Relaxed structures: Im-3m Na(110) on Pm-3n Nb3Au(110)

6 cells of Na(110) on 2 of Nb3Au(110), with [1-1-1] along [1-10]; the film is strained by +1.6% and +1.6% in the plane and −1.1% along its normal. The learned potential PET-MAD placed the film on the substrate, for up to three pairs of terminations. DFT then relaxed up to 6 Å on each side of the interface, with the rest of the substrate held and the rest of the film rigid, and the same atoms of each slab alone.

The interface (Au16Na24Nb48), relaxed in r2SCAN+rVV10:
88
Lattice="0 7.3587 0 -10.4067 0 0 0 0 38.4" pbc="T T F"
Nb -7.797 1.033 7.157
Nb -2.594 1.033 7.157
Nb -10.396 2.635 7.156
Nb -5.193 2.635 7.156
Au -7.8 3.74 7.82
Au -2.597 3.74 7.82
Au -10.402 7.292 7.822
Au -5.199 7.292 7.822
Nb -10.403 4.543 8.732
Nb -5.199 4.543 8.732
Nb -7.803 6.494 8.729
Nb -2.599 6.494 8.729
Nb -9.101 1.84 9.672
Nb -6.498 1.84 9.67
Nb -3.898 1.84 9.672
Nb -1.295 1.84 9.67
Nb -7.8 4.645 10.52
Nb -2.597 4.645 10.52
Nb -5.202 6.391 10.525
Nb 0.001 6.391 10.525
Au -7.804 0 11.482
Au -2.601 0 11.482
Au -10.403 3.677 11.484
Au -5.2 3.677 11.484
Nb -5.203 0.92 12.392
Nb 0 0.92 12.392
Nb -7.805 2.76 12.392
Nb -2.602 2.76 12.392
Nb -9.106 5.519 13.311
Nb -6.504 5.519 13.311
Nb -3.902 5.519 13.311
Nb -1.301 5.519 13.311
Nb -7.805 0.92 14.231
Nb -2.602 0.92 14.231
Nb -5.203 2.76 14.231
Nb 0 2.76 14.231
Au -5.203 0 15.151
Au 0 0 15.151
Au -7.805 3.679 15.151
Au -2.602 3.679 15.151
Nb -5.203 4.566 16.105
Nb -0.002 4.561 16.114
Nb -7.803 6.475 16.112
Nb -2.604 6.473 16.107
Nb -9.108 1.845 17.018
Nb -6.509 1.821 17.003
Nb -3.905 1.839 16.998
Nb -1.301 1.854 17.006
Nb -7.814 4.568 17.916
Nb -2.6 4.572 17.917
Nb -5.211 6.464 17.918
Nb -0.002 6.471 17.914
Au -7.812 0.042 18.918
Au -2.607 0.071 18.897
Au -5.208 3.601 18.893
Au -0.002 3.645 18.924
Nb -5.215 0.854 19.745
Nb -0.006 0.889 19.716
Nb -7.807 2.798 19.723
Nb -2.602 2.819 19.737
Nb -3.904 5.51 20.425
Nb -9.113 5.528 20.51
Nb -6.529 5.479 20.462
Nb -1.286 5.559 20.475
Na -7.897 0.731 22.126
Na -2.55 0.749 22.148
Na -10.349 2.955 22.116
Na -5.243 2.923 22.199
Na -5.26 6.662 23.223
Na -2.551 4.395 23.283
Na -7.811 4.465 23.585
Na -0.034 6.627 23.69
Na -3.404 0.517 25.709
Na -7.197 1.233 25.67
Na -0.366 2.732 25.695
Na -4.634 4.2 25.819
Na -9.075 0.311 28.522
Na -2.137 1.537 28.522
Na -5.606 2.764 28.522
Na -9.075 3.99 28.522
Na -2.137 5.216 28.522
Na -5.606 6.443 28.522
Na -3.872 0.315 31.445
Na -7.341 1.541 31.445
Na -0.403 2.768 31.445
Na -3.872 3.994 31.445
Na -7.341 5.221 31.445
Na -0.403 6.447 31.445

The strained slab of Im-3m Na(110) alone (Na24), relaxed in r2SCAN+rVV10:
24
Lattice="0 7.3587 0 -10.4067 0 0 0 0 22.4" pbc="T T F"
Na -9.088 0.315 6.843
Na -2.163 1.536 6.836
Na -5.619 2.779 6.834
Na -9.092 3.996 6.849
Na -2.159 5.212 6.833
Na -5.61 6.458 6.858
Na -3.878 0.329 9.731
Na -7.352 1.553 9.715
Na -0.429 2.762 9.718
Na -3.898 4.007 9.714
Na -7.362 5.231 9.726
Na -0.426 6.442 9.713
Na -9.092 0.317 12.644
Na -2.154 1.543 12.644
Na -5.623 2.77 12.644
Na -9.092 3.996 12.644
Na -2.154 5.223 12.644
Na -5.623 6.449 12.644
Na -3.888 0.321 15.567
Na -7.357 1.547 15.567
Na -0.419 2.774 15.567
Na -3.888 4 15.567
Na -7.357 5.227 15.567
Na -0.419 6.453 15.567

The interface (Au16Na24Nb48), relaxed in r2SCAN+rVV10:
88
Lattice="0 7.3587 0 -10.4067 0 0 0 0 38.4" pbc="T T F"
Au -5.206 7.283 6.699
Au -0.003 7.283 6.699
Nb -10.399 4.441 7.54
Nb -5.196 4.441 7.54
Nb -7.805 6.588 7.499
Nb -2.602 6.588 7.499
Nb -9.109 1.841 8.468
Nb -6.503 1.847 8.466
Nb -3.906 1.841 8.468
Nb -1.3 1.847 8.466
Nb -7.804 4.619 9.082
Nb -2.601 4.619 9.082
Nb -5.205 6.332 9.261
Nb -0.002 6.332 9.261
Au -7.806 7.32 10.247
Au -2.603 7.32 10.247
Au -5.203 3.682 10.258
Au 0 3.682 10.258
Nb -5.205 0.894 11.098
Nb -0.002 0.894 11.098
Nb -7.807 2.794 11.066
Nb -2.604 2.794 11.066
Nb -9.106 5.519 12.042
Nb -6.504 5.519 12.042
Nb -3.902 5.519 12.042
Nb -1.301 5.519 12.042
Nb -7.805 0.92 12.962
Nb -2.602 0.92 12.962
Nb -5.203 2.76 12.962
Nb 0 2.76 12.962
Au -5.203 0 13.882
Au 0 0 13.882
Au -7.805 3.679 13.882
Au -2.602 3.679 13.882
Nb -5.203 4.599 14.802
Nb 0 4.599 14.802
Nb -7.805 6.439 14.802
Nb -2.602 6.439 14.802
Nb -6.508 1.834 15.697
Nb -3.898 1.834 15.7
Nb -1.302 1.844 15.711
Nb -9.108 1.851 15.711
Nb -7.796 4.634 16.674
Nb -2.612 4.628 16.672
Nb -5.205 6.462 16.745
Nb -10.404 6.463 16.759
Au -7.813 0.033 17.52
Au -2.592 0.021 17.518
Au -5.206 3.634 17.511
Au -0.001 3.678 17.504
Nb -7.8 2.699 18.41
Nb -2.607 2.689 18.407
Nb -5.203 0.982 18.663
Nb -0.003 0.965 18.665
Nb -6.516 5.507 19.313
Nb -3.892 5.492 19.309
Nb -9.093 5.534 19.379
Nb -1.318 5.516 19.39
Nb -2.709 0.833 20.191
Nb -7.704 0.863 20.198
Nb -0.002 2.908 20.187
Nb -5.206 2.978 20.284
Au -2.546 3.531 21.1
Au -7.87 3.58 21.092
Na -0.003 0.217 22.143
Na -3.594 5.766 22.606
Na -6.963 5.909 22.617
Na -0.042 4.219 22.975
Na -3.359 1.966 23.385
Na -6.897 2.195 23.38
Na -1.737 6.639 25.891
Na -8.901 1.442 25.987
Na -5.152 4.057 26.024
Na -8.628 5.184 26.041
Na -5.285 0.311 26.066
Na -1.682 2.997 26.181
Na -0.023 0.378 28.953
Na -3.491 1.604 28.953
Na -6.96 2.831 28.953
Na -0.023 4.057 28.953
Na -3.491 5.284 28.953
Na -6.96 6.51 28.953
Na -5.226 0.382 31.876
Na -8.694 1.608 31.876
Na -1.757 2.835 31.876
Na -5.226 4.061 31.876
Na -8.694 5.288 31.876
Na -1.757 6.514 31.876

The interface (Au16Na24Nb48), relaxed in r2SCAN+rVV10:
88
Lattice="0 7.3587 0 -10.4067 0 0 0 0 38.4" pbc="T T F"
Nb -9.095 1.837 7.27
Nb -6.501 1.834 7.271
Nb -3.892 1.837 7.27
Nb -1.297 1.834 7.271
Nb -7.793 4.609 8.028
Nb -2.59 4.609 8.028
Nb -10.401 6.423 8.026
Nb -5.198 6.423 8.026
Au -10.396 3.734 8.765
Au -5.193 3.734 8.765
Au -7.801 7.295 8.769
Au -2.598 7.295 8.769
Nb -10.402 0.901 9.731
Nb -5.198 0.901 9.731
Nb -7.796 2.776 9.731
Nb -2.593 2.776 9.731
Nb -9.101 5.517 10.669
Nb -6.498 5.516 10.665
Nb -3.898 5.517 10.669
Nb -1.294 5.516 10.665
Nb -7.805 0.906 11.536
Nb -2.602 0.906 11.536
Nb -5.203 2.775 11.537
Nb 0.001 2.775 11.537
Au -5.203 0 12.492
Au 0 0 12.492
Au -7.805 3.679 12.492
Au -2.602 3.679 12.492
Nb -5.203 4.599 13.411
Nb 0 4.599 13.411
Nb -7.805 6.439 13.411
Nb -2.602 6.439 13.411
Nb -9.106 1.84 14.331
Nb -6.504 1.84 14.331
Nb -3.902 1.84 14.331
Nb -1.301 1.84 14.331
Nb -7.805 4.599 15.251
Nb -2.602 4.599 15.251
Nb -5.203 6.439 15.251
Nb 0 6.439 15.251
Au -2.625 0 16.155
Au -10.383 3.68 16.154
Au -5.2 3.702 16.192
Au -7.812 7.337 16.194
Nb -5.224 0.953 17.145
Nb -0.004 0.957 17.083
Nb -2.598 2.722 17.084
Nb -7.793 2.731 17.156
Nb -1.298 5.516 17.901
Nb -3.893 5.553 18.047
Nb -9.125 5.49 18.057
Nb -6.514 5.519 18.073
Nb -2.64 0.902 18.88
Nb -10.391 2.772 18.882
Nb -5.174 2.773 18.947
Nb -7.839 0.899 18.957
Au -0.099 0.097 19.824
Au -2.524 3.587 19.825
Au -5.243 0.123 19.942
Au -7.793 3.562 19.936
Nb -10.323 4.782 20.491
Nb -2.746 6.246 20.475
Nb -5.201 4.716 20.575
Nb -7.849 6.306 20.604
Na -9.597 2.01 21.918
Na -3.191 1.694 21.981
Na -6.433 1.932 21.994
Na -0.32 6.882 22.859
Na -2.329 4.369 23.016
Na -5.282 6.529 23.026
Na -8.022 4.562 23.392
Na -4.8 3.402 25.24
Na -7.63 0.677 25.29
Na -0.666 2.074 25.433
Na -3.427 7.094 25.53
Na -0.134 5.466 25.777
Na -2.122 0.751 28.351
Na -5.591 1.977 28.351
Na -9.06 3.204 28.351
Na -2.122 4.43 28.351
Na -5.591 5.656 28.351
Na -9.06 6.883 28.351
Na -7.325 0.755 31.273
Na -0.388 1.981 31.273
Na -3.856 3.208 31.273
Na -7.325 4.434 31.273
Na -0.388 5.66 31.273
Na -3.856 6.887 31.273
